Relaxed surfaces of ThCo2Ge2 (I4/mmm)

Miller indices refer to the conventional cell with roughly a = 4.2 Å, c = 9.6 Å. A slab's termination, or an adsorbate's site, needn't be the most stable one. Unless it was free, the lattice is the bulk crystal's, which may come from another functional.

A (001) slab (4 Co, 4 Ge and 2 Th atoms, net moment 2.7 μB), relaxed in r2SCAN with the first 5 atoms held:
10
Lattice="4.1635 0 0 0 4.1635 0 0 0 23.9339" pbc="T T F"
Th 0 0 6.969
Ge 2.082 2.082 7.737
Co 2.082 0 8.966
Co 0 2.082 8.966
Ge 0 0 10.061
Th 2.082 2.082 11.295
Ge 0 0 12.7
Co 2.082 0 13.725
Co 0 2.082 13.725
Ge 2.082 2.082 14.735

A (001) slab (4 Co, 4 Ge and 2 Th atoms, net moment 2.7 μB), relaxed in r2SCAN with the first 5 atoms held:
10
Lattice="4.1635 0 0 0 4.1635 0 0 0 23.9339" pbc="T T F"
Ge 2.082 2.082 6.681
Co 2.082 0 7.702
Co 0 2.082 7.702
Ge 0 0 8.75
Th 2.082 2.082 10.061
Ge 0 0 11.301
Co 2.082 0 12.501
Co 0 2.082 12.501
Ge 2.082 2.082 13.71
Th 0 0 14.459

A (001) slab with O added as an adsorbate (16 Co, 16 Ge, 1 O and 8 Th atoms, net moment 11.2 μB), relaxed in r2SCAN with the first 20 atoms held:
41
Lattice="8.3269 0 0 0 8.3269 0 0 0 23.9339" pbc="T T F"
Ge 2.082 2.082 6.681
Ge 6.245 2.082 6.681
Ge 2.082 6.245 6.681
Ge 6.245 6.245 6.681
Co 2.082 0 7.702
Co 6.245 0 7.702
Co 0 2.082 7.702
Co 4.163 2.082 7.702
Co 2.082 4.163 7.702
Co 6.245 4.163 7.702
Co 0 6.245 7.702
Co 4.163 6.245 7.702
Ge 0 0 8.75
Ge 4.163 0 8.75
Ge 0 4.163 8.75
Ge 4.163 4.163 8.75
Th 2.082 2.082 10.061
Th 6.245 2.082 10.061
Th 2.082 6.245 10.061
Th 6.245 6.245 10.061
Ge 0.001 0.009 11.347
Ge 4.164 0.039 11.295
Ge 4.164 4.123 11.295
Ge 0 4.154 11.347
Co 4.167 6.244 12.363
Co 2.1 0.041 12.502
Co 6.23 0.041 12.502
Co 0.001 2.081 12.468
Co 2.099 4.12 12.502
Co 6.229 4.119 12.502
Co 0.002 6.245 12.501
Co 4.165 2.081 12.595
Ge 2.158 6.244 13.56
Ge 6.175 6.244 13.564
Ge 1.975 2.08 13.782
Ge 6.356 2.08 13.783
Th 4.166 0.013 14.433
Th 4.165 4.148 14.433
Th 0.002 4.429 14.716
Th 0.003 8.058 14.715
O 0.011 6.243 15.925

A (001) slab (16 Co, 16 Ge and 8 Th atoms, net moment 10.6 μB), relaxed in r2SCAN with the first 20 atoms held:
40
Lattice="8.3269 0 0 0 8.3269 0 0 0 23.9339" pbc="T T F"
Ge 2.082 2.082 6.681
Ge 6.245 2.082 6.681
Ge 2.082 6.245 6.681
Ge 6.245 6.245 6.681
Co 2.082 0 7.702
Co 6.245 0 7.702
Co 0 2.082 7.702
Co 4.163 2.082 7.702
Co 2.082 4.163 7.702
Co 6.245 4.163 7.702
Co 0 6.245 7.702
Co 4.163 6.245 7.702
Ge 0 0 8.75
Ge 4.163 0 8.75
Ge 0 4.163 8.75
Ge 4.163 4.163 8.75
Th 2.082 2.082 10.061
Th 6.245 2.082 10.061
Th 2.082 6.245 10.061
Th 6.245 6.245 10.061
Ge 0 0.001 11.301
Ge 4.164 0 11.301
Ge 0 4.162 11.301
Ge 4.163 4.162 11.3
Co 2.082 -0.001 12.501
Co 0 2.081 12.502
Co 4.163 2.081 12.502
Co 2.081 4.162 12.501
Co 6.245 4.162 12.501
Co 0 6.245 12.5
Co 4.163 6.244 12.5
Co 6.245 8.326 12.501
Ge 2.082 2.08 13.712
Ge 6.245 2.08 13.712
Ge 2.081 6.244 13.709
Ge 6.245 6.244 13.71
Th 0 4.162 14.46
Th 4.163 4.162 14.459
Th 0 8.326 14.459
Th 4.164 8.325 14.459
